Relaxed structures: FeSc on amorphous Al2O3

The learned potential PET-MAD made the oxide and the electrode by melting and quenching. DFT then relaxed the atoms toward forces of 0.1 eV/Å.

A periodic stack of oxide and electrode (Al58Fe33O87Sc33), relaxed in r2SCAN:
211
Lattice="10.5 0 0 0 10.5 0 0 0 26.508" pbc="T T T"
Al 2.451 5.753 0.033
O 8.846 2.008 0.254
O 0.807 6.306 0.299
O 6.405 6.365 0.425
Al 1.625 2.545 0.486
O 8.839 7.963 0.515
Al 8.407 9.776 0.515
O 9.05 5.358 0.594
Al 4.805 0.908 0.724
O 3.376 1.979 0.668
O 0.248 3.562 1.141
O 2.076 9.151 1.08
Al 5.11 5.429 1.224
Al 7.421 7.401 1.385
O 0.895 1.022 1.456
O 3.472 5.944 1.573
O 6.85 9.002 1.581
Al 10.471 5.203 1.754
Al 9.079 1.913 2.014
O 8.532 0.202 2.063
O 5.719 0.949 2.253
O 7.737 3.057 2.552
O 5.769 4.692 2.63
Al 2.034 9.126 2.844
O 7.392 6.635 2.94
Al 6.922 10.197 2.889
O 1.136 5.848 2.951
Al 7.675 4.786 3.173
Al 2.821 6.096 3.194
Al 0.932 0.895 3.26
O 9.423 5.098 3.328
Al 6.383 2.203 3.356
O 2.662 0.157 3.481
O 10.116 2.094 3.468
O 0.394 9.61 3.538
O 2.794 7.79 3.76
O 6.149 9.147 4.221
O 7.298 0.951 4.263
Al 5.219 4.678 4.325
O 3.376 4.87 4.332
O 5.139 2.866 4.429
Al 0.115 5.803 4.443
Al 6.739 7.46 4.354
O 7.082 4.452 4.833
O 5.378 6.411 4.887
O 1.345 1.597 5.09
Al -0.001 2.739 5.105
Al 0.069 9.074 5.226
Al 2.607 0.411 5.266
O 0.541 7.33 5.263
O 0.78 4.38 5.354
O 7.97 7.478 5.519
Al 2.471 7.897 5.592
O 4.243 0.737 5.837
Al 8.112 0.747 5.841
Al 5.434 9.856 5.769
O 1.741 9.477 5.878
O 8.945 2.452 5.999
Al 2.508 4.641 6.002
Al 4.861 2.403 6.113
O 4.24 8.566 6.128
O 9.427 10.027 6.2
Al 7.71 3.792 6.371
O 2.98 6.37 6.405
Al 4.707 6.906 6.458
O 6.728 0.058 6.748
O 3.601 3.465 6.755
O 6.387 2.744 6.941
Al 7.701 6.859 7.091
O 8.332 5.19 7.238
O 5.967 6.744 7.623
O 8.68 7.863 8.181
Al 9.452 9.637 8.162
Sc 6.703 1.404 8.655
Sc 3.34 3.289 8.993
Sc 9.406 5.637 9.051
Sc 10.306 2.271 9.421
Fe 1.25 4.613 9.559
Sc 5.285 6.364 9.645
Sc 2.018 7.758 10.056
Sc 7.958 8.378 10.104
Fe 8.584 0.389 10.211
Fe 10.453 9.998 10.408
Fe 3.003 5.466 10.548
Fe 5.154 1.778 10.662
Fe 7.572 2.822 10.72
Fe 5.441 3.868 10.7
Sc 5.12 9.81 10.68
Fe 7.167 5.185 10.899
Fe 9.41 4.036 11.001
Fe 10.365 8.087 11.303
Sc 2.404 0.948 11.419
Fe 1.333 3.628 11.417
Fe 0.396 5.841 11.374
Fe 8.764 6.491 11.437
Fe 7.151 0.884 11.754
Fe 3.397 3.429 11.772
Fe 3.858 7.792 11.839
Fe 4.679 5.318 12.139
Sc 9.686 1.952 12.425
Sc 6.371 7.251 12.606
Sc 8.797 9.507 12.848
Fe 4.122 9.648 12.982
Sc 2.261 6.012 13.057
Sc 1.459 8.945 13.097
Sc 4.986 1.925 13.224
Sc 7.386 4.161 13.159
Fe 6.227 9.96 13.297
Fe 0.046 4.425 13.352
Sc 9.362 6.627 13.823
Sc 1.94 2.903 13.971
Fe 7.659 1.187 14.38
Fe 2.871 0.268 14.534
Sc 4.431 7.855 14.732
Sc 4.546 4.583 14.803
Fe 7.109 8.902 14.986
Fe 0.777 5.472 15.183
Fe 7.03 6.73 15.2
Sc 0.214 0.371 15.261
Fe 6.558 2.694 15.377
Sc 9.295 3.398 15.503
Fe 0.731 7.815 15.497
Fe 9.211 8.704 15.608
Fe 3.516 2.096 15.701
Sc 5.127 0.165 15.824
Fe 2.312 9.272 15.911
Fe 7.041 4.679 16.231
Sc 8.059 0.377 16.822
Fe 5.322 5.915 16.756
Sc 9.29 6.332 16.822
Sc 2.045 4.014 16.893
Sc 2.779 6.829 16.91
Sc 6.135 8.047 17.488
Sc 2.437 0.793 17.622
Sc 5.214 3.09 17.599
Sc 0.245 8.948 17.785
Fe 3.576 9.183 17.843
Al 6.868 5.311 18.645
O 2.343 5.487 18.603
O 10.012 7.04 18.933
Al 4.182 5.716 18.997
Sc 5.274 0.095 19.201
O 5.844 1.994 19.235
O 5.394 4.474 19.543
O 7.128 7.115 19.498
Al 0.97 6.109 19.562
Al 8.3 0.255 19.867
O 7.801 4.363 19.966
Al 8.767 7.608 20.156
Sc 2.983 8.629 20.24
Al 6.516 3.12 20.411
O 0.288 4.689 20.38
O 4.194 6.73 20.591
Al 5.718 7.741 20.586
O 8.824 9.253 20.615
O 1.688 7.11 20.807
Al 9.135 4.752 20.963
O 5.017 9.406 21.036
O 7.78 1.637 21.087
O 2.694 4.377 21.583
O 9.153 6.497 21.565
O 4.339 1.754 21.832
Al 2.758 6.172 22.035
O 6.1 3.667 22.116
Al 0.883 4.138 22.052
O 6.455 6.998 22.055
O 2.585 10.05 22.099
Al 4.256 0.019 22.205
O 9.51 3.563 22.205
Al 3.21 2.973 22.527
Al 8.564 2.085 22.625
Al 5.857 5.35 22.608
O 1.503 2.641 22.88
O 1.027 5.724 22.932
Al 10.22 6.899 22.996
O 2.917 7.709 23.124
Al 5.595 2.115 23.231
O 4.238 5.679 23.197
O 0.145 8.668 23.255
Al 1.868 9.097 23.37
O 9.747 0.986 23.481
O 5.271 0.281 23.626
Al 7.223 7.455 23.676
O 7.816 9.114 23.847
O 7.271 2.017 23.854
O 4.18 2.936 24.043
O 6.762 5.739 24.096
Al 9.431 9.793 24.085
Al 0.437 2.189 24.217
Al 4.175 7.114 24.186
O 9.162 6.818 24.432
O 5.62 8.079 24.457
O 10.2 3.597 24.831
Al 6.043 9.776 24.875
O 2.062 9.535 25.085
O 1.287 1.496 25.562
Al 7.326 1.946 25.713
Al 6.594 5.092 25.671
Al 4.074 3.098 25.836
O 7.58 3.745 25.784
O 3.36 7.115 25.763
O 7.259 0.085 25.897
O 9.895 9.922 25.852
O 5.578 2.008 26.088
Al 9.704 6.719 26.112
O 2.48 4.036 26.163
O 4.976 4.585 26.205
Al 9.311 3.695 26.284
Al 3.194 8.847 26.258
O 4.638 9.857 26.314
Al 1.013 10.436 26.433

A periodic stack of oxide and electrode (Al58Fe33O87Sc33), relaxed in r2SCAN:
211
Lattice="10.5 0 0 0 10.5 0 0 0 25.996" pbc="T T T"
O 7.465 2.35 0.064
O 7.059 7.337 0.322
O 2.6 1.24 0.357
Al 8.581 1.085 0.582
O 2.418 9.326 0.71
Al 2.292 7.51 0.78
Al 0.598 9.598 0.836
O 5.332 3.297 0.902
Al 7.075 4.065 0.909
O 4.212 7.5 0.95
O 0.437 2.789 1.13
Al 1.48 4.292 1.271
O 0.548 7.921 1.556
O 2.17 6.012 1.729
Al 2.739 0.226 1.889
O 6.525 5.441 2.024
O 10.452 4.891 2.11
Al 7.307 6.997 2.109
O 8.984 1.272 2.234
Al 4.28 3.017 2.287
Al 9.727 3.205 2.342
O 1.017 0.133 2.394
O 8.037 3.678 2.382
O 2.758 3.809 2.436
Al 0.124 6.572 2.607
Al 4.471 7.844 2.645
O 3.934 1.318 2.876
O 6.214 8.213 2.937
O 8.863 6.961 3.044
O 3.53 9.187 3.349
Al 10.213 0.819 3.406
Al 2.642 5.342 3.413
Al 6.905 4.354 3.605
O 5.197 3.728 3.684
O 4.087 6.419 3.697
O 10.264 2.599 3.968
O 1.246 6.324 4.042
Al 4.491 0.93 4.532
O 6.869 5.934 4.562
Al 6.43 9.027 4.555
O 6.177 0.267 4.672
O 9.764 10.301 4.666
O 7.571 3.048 4.923
O 2.718 4.13 4.919
Al 8.549 6.672 4.873
Al 5.254 6.463 5.052
Al 3.334 8.968 5.164
Al 9.306 3.379 5.273
Al 4.397 3.776 5.323
O 9.269 5.115 5.318
O 7.826 8.372 5.304
O 5.028 8.218 5.393
O 3.376 0.169 5.654
Al 6.781 1.688 5.729
O 5.02 2.192 5.739
Al 1.128 6.814 5.72
O 9.998 7.453 5.801
Al 9.386 9.13 5.825
O 2.12 8.19 6.101
Al 1.569 3.764 6.231
O 4.85 5.218 6.199
O 10.387 3.219 6.683
O 1.386 5.444 6.838
O 7.676 1.398 7.191
O 2.374 2.556 7.184
Al 3.062 0.907 7.428
O 9.733 9.714 7.426
Sc 9.802 5.277 7.667
Sc 5.595 5.602 8.119
Sc 1.195 9.009 8.225
Al 8.58 0.217 8.351
Sc 0.572 2.339 8.7
Sc 7.389 2.953 8.828
Sc 2.358 5.354 8.999
Sc 4.991 8.928 9.053
Fe 2.754 10.434 9.502
Fe 0.594 6.745 9.816
Fe 10.255 4.665 9.996
Fe 5.262 4.601 10.113
Fe 2.812 7.653 10.079
Sc 4.177 1.987 10.276
Sc 7.791 5.777 10.277
Fe 9.479 1.008 10.47
Fe 4.659 6.653 10.466
Fe 0.992 0.4 10.639
Sc 6.905 0.339 10.807
Fe 8.853 3.026 10.792
Sc 9.464 8.575 10.807
Fe 4.374 9.841 11.128
Fe 6.613 3.366 11.332
Fe 1.555 8.921 11.283
Fe 6.228 8.015 11.464
Sc 0.802 2.909 11.915
Sc 1.146 6.148 12.058
Fe 6.211 5.766 12.258
Sc 3.901 4.554 12.377
Fe 8.1 9.468 12.591
Fe 5.296 1.559 12.715
Sc 2.881 0.384 12.794
Sc 4.047 7.814 12.919
Fe 5.815 9.938 13.023
Sc 10.485 0.027 13.12
Sc 8.225 1.831 13.148
Sc 8.658 4.993 13.121
Fe 1.056 8.284 13.251
Fe 6.213 3.54 13.434
Fe 7.087 7.5 13.458
Fe 9.309 7.8 13.595
Fe 1.344 4.342 14.365
Fe 10.498 6.246 14.538
Fe 2.349 6.592 14.45
Fe 0.762 2.19 14.599
Sc 3.692 2.621 14.783
Fe 6.341 1.894 14.94
Fe 2.307 8.967 14.976
Sc 5.604 5.381 15.055
Sc 7.57 9.804 15.052
Fe 5.861 7.985 15.207
Fe 7.708 3.639 15.375
Sc 4.604 10.27 15.367
Fe 9.806 4.142 15.525
Fe 2.011 0.633 15.59
Sc 0.05 9.005 15.729
Fe 3.111 4.939 15.751
Sc 8.346 6.564 15.917
Fe 3.967 7.328 15.959
Sc 9.193 1.709 16.185
Sc 1.064 6.172 16.729
Sc 1.537 3.144 16.852
Sc 5.913 2.787 17.214
Sc 2.724 8.689 17.522
Sc 6.027 8.097 17.775
Al 2.916 0.934 17.902
Sc 9.031 4.238 18.023
Sc 4.055 5.564 17.967
O 4.56 1.422 18.824
O 7.427 0.307 19.023
O 2.173 2.37 18.963
O 7.738 8.086 18.995
O 2.266 10.105 18.969
O 5.083 3.977 19.174
O 9.893 0.443 19.341
Al 8.589 1.714 19.281
O 5.067 9.265 19.337
Al 8.499 6.562 19.533
Al 8.635 9.531 19.506
Al 5.768 0.352 19.62
Al 3.835 2.822 19.738
O 5.228 6.603 19.697
O 10.073 3.819 19.826
Al 0.796 10.028 19.846
O 10.301 8.564 20.017
Al 1.196 3.318 20.17
O 7.642 4.91 20.216
Al 5.898 5.071 20.299
O 2.682 4.295 20.44
Al 4.783 8.065 20.565
O 8.542 2.102 21.104
O 6.188 0.925 21.218
Al 8.774 3.918 21.32
O 8.491 7.034 21.381
O 8.393 9.596 21.365
O 4.138 2.544 21.518
Al 9.687 8.297 21.648
O 1.216 10.233 21.615
O 3.396 8.31 21.653
O 1.026 2.516 21.795
Al 3.618 4.184 21.935
O 5.202 4.978 21.965
O 5.794 8.447 21.982
Al 7.928 0.7 22.095
O 10.033 4.655 22.429
Al 7.302 7.754 22.515
Al 1.959 8.862 22.46
Al 5.305 1.609 22.607
Al 0.648 1.028 22.698
O 0.547 7.834 22.725
O 7.73 4.006 22.905
Al 0.885 3.775 23.06
Al 4.432 9.052 23.091
O 4.254 0.343 23.227
O 9.543 0.464 23.215
O 2.475 4.604 23.198
O 6.838 0.713 23.54
Al 6.176 4.725 23.55
O 6.827 6.446 23.627
O 8.37 8.399 23.828
O 5.4 3.023 23.928
O 2.777 9.162 23.982
O 1.71 1.261 24.084
Al 9.06 4.391 24.079
O 10.424 3.198 24.449
Al 0.435 7.276 24.438
O 5.419 8.667 24.582
Al 9.272 9.854 24.617
O 9.655 6.098 24.66
Al 3.166 0.344 24.798
Al 2.963 5.222 24.826
O 4.679 5.694 24.816
Al 8.012 6.723 24.932
Al 6.338 10.173 24.891
O 1.973 6.714 25.139
O 0.042 8.779 25.238
O 7.661 4.836 25.375
Al 5.743 2.263 25.514
O 5.058 0.65 25.64
Al 1.064 2.095 25.624
Al 5.338 7.183 25.596
O 2.19 3.945 25.695
O 7.872 10.15 25.78
O 10.209 0.571 25.916

A periodic stack of oxide and electrode (Al58Fe33O87Sc33), relaxed in r2SCAN:
211
Lattice="10.5 0 0 0 10.5 0 0 0 27.0188" pbc="T T T"
O 5.545 9.98 0.218
O 8.212 8.236 0.273
O 0.779 0.942 0.686
O 5.657 7.222 0.928
Al 6.534 8.78 0.907
Al 6.572 5.732 0.96
Al 9.469 7.134 0.981
O 8.464 1.945 1.068
Al 2.438 1.3 1.414
Al 3.697 6.142 1.432
O 5.09 4.853 1.585
Al 2.023 8.731 1.667
Al 10.07 1.67 1.75
O 8.1 6.208 1.881
O 0.513 7.668 1.892
O 3.247 2.627 2.237
Al 7.476 1.053 2.438
O 3.275 7.677 2.436
O 7.079 9.724 2.4
O 2.345 5.234 2.465
O 2.358 10.334 2.514
Al 4.887 3.306 2.561
O 6.198 2.193 2.671
O 0.755 2.417 2.967
Al 1.167 6.4 3.123
O 9.158 0.987 3.189
O 10.158 5.518 3.41
Al 2.388 3.573 3.569
Al 8.438 5.954 3.56
O 4.182 4.038 4.046
Al 6.961 8.984 4.023
Al 2.445 0.228 4.28
Al 10.367 1.579 4.331
O 8.203 7.598 4.253
Al 3.619 7.798 4.259
O 5.567 7.938 4.352
O 1.709 7.382 4.515
O 8.159 4.585 4.685
O 2.93 1.834 4.777
O 0.807 0.243 5.031
O 1.492 4.44 5.009
Al 10.112 4.584 4.977
O 3.451 9.466 4.971
O 7.126 10.353 5.059
O 10.055 2.843 5.455
O 3.951 6.53 5.495
Al 4.354 4.841 5.559
O 5.706 2.41 5.916
Al 8.819 7.469 5.912
Al 7.094 3.791 5.983
O 9.983 6.113 5.974
Al 5.664 7.106 5.989
O 5.992 5.23 6.092
Al 3.964 2.118 6.184
Al 1.027 7.342 6.196
Al 6.844 1.003 6.307
O 10.1 8.553 6.267
O 7.969 2.343 6.68
O 3.469 3.803 6.745
Al 0.453 10.011 6.673
Al 1.805 4.503 6.807
O 7.312 7.542 6.82
Al 3.599 9.485 6.793
O 4.97 8.389 7.135
O 1.902 8.969 7.058
O 3.941 0.678 7.246
Al 9.715 2.507 7.241
O 1.723 6.195 7.393
O 10.092 0.752 7.543
O 0.74 3.462 7.726
O 6.743 0.068 7.847
Al 6.511 8.743 8.129
Sc 8.295 6.432 8.933
Sc 8.606 0.37 9.219
Sc 5.07 0.675 9.313
Sc 1.511 7.145 9.369
Sc 10.435 4.019 9.581
Sc 7.402 3.294 9.882
Sc 4.974 6.721 9.929
Sc 3.263 3.806 10.077
Sc 1.261 0.625 10.364
Fe 9.867 8.622 10.386
Fe 9.881 6.548 10.862
Sc 7.31 8.45 10.943
Fe 5.559 4.681 11.101
Fe 7.571 5.575 11.129
Fe 5.138 2.247 11.176
Fe 1.348 5.316 11.26
Fe 9.396 2.171 11.377
Fe 6.827 0.879 11.544
Fe 9.483 10.257 11.623
Fe 3.135 1.593 11.802
Fe 1.247 3.157 11.825
Fe 3.146 6.452 11.782
Sc 4.109 9.349 11.85
Fe 9.413 4.326 11.935
Sc 0.889 8.417 12.473
Fe 0.71 0.936 12.657
Sc 3.787 4.131 12.948
Sc 7.041 3.574 12.956
Sc 5.669 6.742 13.042
Fe 8.56 8.737 13.052
Fe 6.564 9.821 13.08
Fe 2.457 10.365 13.518
Fe 10.21 3.03 13.607
Sc 8.767 6.264 13.576
Sc 8.52 0.978 13.713
Fe 2.847 7.481 13.705
Sc 4.853 1.277 13.795
Sc 1.144 5.191 13.873
Fe 2.201 2.441 13.986
Fe 7.286 8.17 14.931
Sc 4.651 8.887 15.126
Fe 5.447 3.821 15.185
Fe 6.595 5.645 15.242
Sc 9.847 8.714 15.265
Sc 0.787 1.235 15.418
Fe 2.115 9.013 15.354
Fe 6.808 10.408 15.37
Sc 8.611 3.803 15.577
Sc 3.872 5.966 15.603
Fe 3.233 0.476 15.736
Fe 6.547 2.071 15.723
Fe 1.366 7.003 15.906
Fe 0.661 3.928 16.032
Sc 3.173 2.96 16.387
Fe 8.164 6.609 16.415
Fe 10.178 5.873 16.558
Sc 8.598 0.832 17.06
Fe 7.607 8.92 17.148
Sc 5.423 0.437 17.371
Fe 2.816 7.861 17.449
Sc 6.171 4.065 17.626
Sc 5.761 7.538 17.841
Sc 2.328 10.144 17.93
Sc 10.484 3.287 18.147
Sc 10.36 8.006 18.214
Sc 2.351 5.79 18.287
O 8.906 2.044 18.653
Al 8.228 6.232 18.686
Al 8.007 9.606 19.443
O 6.576 6.401 19.519
O 6.313 3.183 19.63
O 9.527 6.812 19.758
Al 7.808 2.238 20.025
O 2.154 10.407 20.006
Al 3.197 7.914 20.068
O 9.809 9.392 20.123
O 7.112 0.537 20.277
O 4.456 1.128 20.326
O 2.889 6.085 20.284
O 4.991 8.641 20.375
O 0.816 1.808 20.708
Al 4.957 2.814 20.656
Al 0.535 10.489 20.707
Al 2.685 1.478 20.8
O 3.208 3.301 20.761
Al 6.281 7.485 20.862
Al 5.545 10.324 20.895
O 7.651 8.556 20.982
O 8.787 2.99 21.234
Al 9.24 7.767 21.204
Al 2.568 4.832 21.447
Al 10.414 2.952 21.713
O 0.768 4.606 21.803
O 2.875 8.007 22.09
O 8.469 6.269 22.255
O 5.293 2.755 22.407
O 0.12 7.457 22.362
O 0.676 10.049 22.409
O 5.808 7.107 22.528
O 2.845 1.209 22.608
O 5.342 10.363 22.623
Al 10.144 5.768 22.706
O 3.679 5.289 22.848
Al 4.067 7.071 23.044
Al 1.402 8.458 23.106
O 0.264 2.292 23.306
Al 4.475 1.385 23.358
Al 1.384 0.754 23.524
Al 7.183 6.328 23.514
Al 4.897 4.09 23.561
O 6.275 4.965 24.055
Al 5.49 9.474 24.204
O 10.134 4.949 24.261
O 3.933 2.912 24.49
O 4.274 8.097 24.535
O 1.895 9.586 24.5
O 1.704 7.043 24.634
O 7.083 9.084 24.646
Al 0.141 3.236 24.804
O 4.711 0.433 24.857
O 8.253 6.751 24.93
O 1.358 1.434 25.241
Al 8.464 8.533 25.504
Al 2.764 8.173 25.572
Al 2.713 2.576 25.684
O 1.592 3.994 25.727
Al 8.921 5.228 25.696
O 9.925 9.495 25.652
O 9.197 3.313 25.801
Al 1.396 5.818 25.943
Al 0.907 10.291 26.093
O 6.255 2.223 26.436
Al 5.12 0.954 26.491
O 10.221 6.053 26.749
Al 7.744 2.941 26.769
O 7.515 4.76 26.844
O 2.809 6.512 26.887
O 3.432 1.564 26.958
O 2.109 9.166 26.973

A periodic stack of oxide and electrode (Al58Fe33O87Sc33), relaxed in r2SCAN:
211
Lattice="10.5 0 0 0 10.5 0 0 0 25.6905" pbc="T T T"
O 8.902 5.493 0.139
O 8.21 0.275 0.318
Al 5.01 4.994 0.469
Al 7.665 6.737 0.588
O 5.104 3.056 0.747
O 3.258 5.372 0.984
O 3.893 8.317 1.233
O 4.628 0.475 1.306
Al 0.865 1.982 1.308
Al 6.777 3.107 1.282
Al 2.256 7.29 1.289
Al 3.037 9.963 1.278
O 1.492 3.577 1.405
O 0.683 6.117 1.416
O 7.036 8.073 1.67
O 6.413 4.752 1.845
Al 8.491 0.67 2.008
O 2.251 1.032 1.996
O 1.664 8.971 2.043
Al 5.374 8.144 2.195
O 7.03 1.692 2.35
O 9.993 1.623 2.412
Al 2.044 4.913 2.474
O 8.324 6.303 2.603
Al 5.594 0.709 2.755
Al 10.094 6.086 2.87
O 2.544 6.641 3.001
Al 8.303 8.174 3.144
O 8.498 9.878 3.057
Al 2.98 2.008 3.296
O 3.182 3.759 3.339
O 5.228 6.774 3.334
O 5.576 9.55 3.338
Al 6.65 5.551 3.456
O 10.088 7.723 3.527
Al 0.936 8.823 3.689
O 0.619 4.957 3.804
O 4.596 1.529 3.951
Al 0.021 1.34 4.083
O 1.671 1.869 4.449
Al 3.608 6.97 4.373
O 5.616 4.44 4.525
O 0.248 10.169 4.615
O 7.443 8.03 4.745
Al 3.976 4.131 4.849
O 7.761 5.39 4.971
O 2.067 8.313 5.04
Al 6.03 9.054 5.016
O 9.405 1.732 5.308
O 3.025 5.531 5.366
O 4.533 8.165 5.414
Al 1.205 5.014 5.511
Al 5.003 1.425 5.839
Al 6.599 4.419 6.039
O 3.357 0.468 6.097
O 3.838 2.885 6.12
Al 7.891 6.827 6.068
Al 3.329 9.239 6.132
O 5.91 10.409 6.104
Al 2.189 1.869 6.204
O 6.642 2.54 6.193
Al 10.036 10.496 6.301
O 1.272 3.513 6.454
O 0.502 6.253 6.469
Al 8.264 1.911 6.602
Al 1.182 7.802 6.672
O 8.442 0.221 7.092
O 0.805 1.053 7.135
O 10.47 8.975 7.105
O 2.605 8.46 7.507
O 9.062 2.817 7.946
Al 0.442 2.741 7.95
Sc 3.506 4.145 8.161
Sc 6.863 10.238 8.36
Sc 9.255 7.939 8.547
Sc 6.304 6.614 8.565
Sc 7.04 3.631 8.825
Sc 1.128 10.211 9.123
Sc 3.162 7.664 9.332
Sc 0.127 5.27 9.579
Fe 3.763 0.946 9.829
Fe 1.942 3.12 9.791
Fe 4.849 5.3 10.246
Fe 7.609 8.284 10.2
Fe 6.074 1.619 10.256
Sc 9.352 2.072 10.299
Fe 7.765 5.567 10.294
Fe 4.316 3.043 10.353
Fe 2.666 5.213 10.386
Fe 0.813 7.517 10.44
Fe 9.434 9.644 10.614
Fe 7.691 0.376 10.941
Fe 3.074 9.783 11.03
Sc 5.52 9.546 11.233
Fe 6.354 3.748 11.275
Fe 9.28 7.088 11.287
Fe 0.718 3.491 11.616
Sc 1.978 1.446 11.809
Fe 4.679 1.537 12.217
Sc 6.528 6.445 12.152
Sc 3.507 7.32 12.226
Sc 0.823 9.03 12.358
Sc 8.845 4.279 12.452
Sc 1.021 5.801 12.508
Fe 7.171 1.702 12.599
Sc 3.694 3.931 12.652
Sc 8.152 9.08 12.778
Fe 3.458 9.888 13.176
Sc 9.749 1.222 13.277
Fe 6.312 3.773 13.434
Fe 9.121 6.869 13.508
Fe 5.317 8.368 13.964
Fe 2.802 1.188 14.254
Fe 4.887 2.184 14.392
Fe 0.473 7.541 14.429
Sc 1.307 3.446 14.478
Sc 6.197 0.074 14.551
Fe 7.46 5.428 14.582
Fe 2.847 8.287 14.607
Sc 4.774 6.015 14.662
Fe 1.288 10.13 14.725
Fe 7.128 7.568 14.852
Fe 2.069 6.147 14.98
Sc 7.895 2.824 15.164
Sc 9.335 9.095 15.537
Fe 5.54 3.899 15.696
Sc 9.78 5.662 15.836
Fe 3.402 2.459 16.15
Fe 4.201 7.784 16.329
Sc 3.63 10.383 16.322
Sc 0.676 1.178 16.494
Fe 6.365 8.55 16.587
Sc 3.193 4.874 16.866
Sc 1.514 7.872 16.954
Sc 6.668 5.786 17.057
Sc 5.591 2.378 17.384
Al 8.789 7.607 17.8
O 8.726 5.752 18.019
Al 2.966 1.981 18.362
Sc 7.613 9.996 18.573
O 3.142 0.114 18.711
O 0.354 0.749 18.671
Sc 4.651 8.53 18.651
O 1.416 8.276 19.037
O 7.98 1.569 19.217
Al 1.529 10.019 19.185
O 8.476 8.277 19.413
O 5.331 2.893 19.49
O 10.293 3.394 19.54
Al 9.334 4.989 19.524
Al 9.715 1.735 19.575
O 0.774 5.713 19.674
O 2.696 3.046 19.869
O 5.837 7.48 20.047
Al 6.934 2.681 20.145
Al 1.33 4.111 20.193
Al 1.936 7.005 20.245
O 7.83 4.147 20.268
Al 4.235 3.926 20.518
O 3.27 5.563 20.528
O 3.473 8.051 20.6
Al 7.334 8.113 20.76
O 9.081 5.958 21.032
O 7.272 9.834 20.976
O 1.699 10.234 20.976
Al 4.665 6.664 21.141
O 5.622 5.074 21.196
O 9.655 0.988 21.26
Al 3.234 9.52 21.515
Al 7.421 5.371 21.618
O 6.773 1.885 21.756
Al 7.99 0.584 21.888
O 0.852 4.359 21.888
O 1.146 7.281 22.026
O 4.372 0.193 22.09
Al 0.6 0.453 22.13
Al 10.472 5.947 22.072
O 4.39 3.246 22.225
O 7.258 7.156 22.256
Al 5.159 1.706 22.514
O 1.293 1.825 23.018
O 4.867 6.576 22.977
Al 5.128 4.748 23.094
O 3.187 8.802 23.137
Al 0.579 3.442 23.344
O 7.042 4.656 23.296
O 8.274 0.337 23.611
O 9.773 5.669 23.638
Al 1.572 8.241 23.557
O 0.797 9.899 23.55
O 9.419 2.99 23.741
Al 6.332 7.311 23.86
Al 4.371 9.945 23.891
O 5.136 1.149 24.213
O 5.895 9.087 24.209
Al 8.462 4.405 24.409
Al 1.621 0.869 24.528
O 4.22 4.47 24.594
O 1.193 4.485 24.656
Al 7.578 9.61 24.783
Al 8.9 1.604 24.855
O 7.968 7.904 24.875
O 1.376 7.345 25.081
O 2.715 2.259 25.236
O 2.975 10.313 25.173
Al 0.163 5.915 25.267
O 6.099 6.268 25.447
O 0.175 1.348 25.504
Al 2.638 4.04 25.519
O 7.906 2.97 25.632
Al 4.332 1.679 25.673
